Relaxed structures from a DFT study of the aqueous oxidation of the Ge-H bond of GeH(GeH3)2-H (a cluster model of germanium) by H2O2; 2 further explicit waters, one-step oxidation

They can include metastable forms and fragments. Learned potentials proposed many of the starting structures.

The reactants' complex (3 Ge, 14 H and 4 O atoms, singlet), relaxed in B3LYP-D4 in a continuum of water:
21
pbc="F F F"
Ge -2.122 -1.043 0.653
Ge -0.434 0.318 1.772
Ge 1.71 -0.833 1.908
H -0.265 1.66 1.029
O -0.971 1.81 -1.851
O -1.263 0.676 -2.689
O 1.791 1.536 -1.182
O 0.794 -0.911 -1.988
H -1.464 -2.072 -0.289
H -3.071 -0.161 -0.187
H -2.967 -1.818 1.686
H -0.921 0.658 3.201
H 2.876 0.169 2.049
H 1.958 -1.685 0.647
H 1.736 -1.775 3.131
H -1.486 1.63 -1.042
H -0.535 0.033 -2.446
H 0.859 1.794 -1.346
H 1.899 1.616 -0.222
H 1.326 -0.164 -1.624
H 0.55 -1.438 -1.21

The products' complex (3 Ge, 14 H and 4 O atoms, singlet), relaxed in B3LYP-D4 in a continuum of water:
21
pbc="F F F"
Ge -0.861 -1.556 -1.43
Ge 1.288 -1.12 -0.351
Ge 2.696 0.447 -1.587
H 0.748 0.587 1.181
O -2.423 1.42 1.072
O 0.953 -0.373 1.303
O -1.569 -0.957 2.162
O 0.189 2.233 0.792
H -1.727 -2.512 -0.581
H -1.63 -0.234 -1.618
H -0.638 -2.196 -2.816
H 2.025 -2.425 0.021
H 3.96 0.807 -0.781
H 1.902 1.741 -1.865
H 3.121 -0.168 -2.936
H -2.917 1.915 1.743
H -0.624 -0.834 1.882
H -1.889 -1.698 1.625
H -2.211 0.55 1.496
H -0.779 2.034 0.838
H 0.384 2.339 -0.152
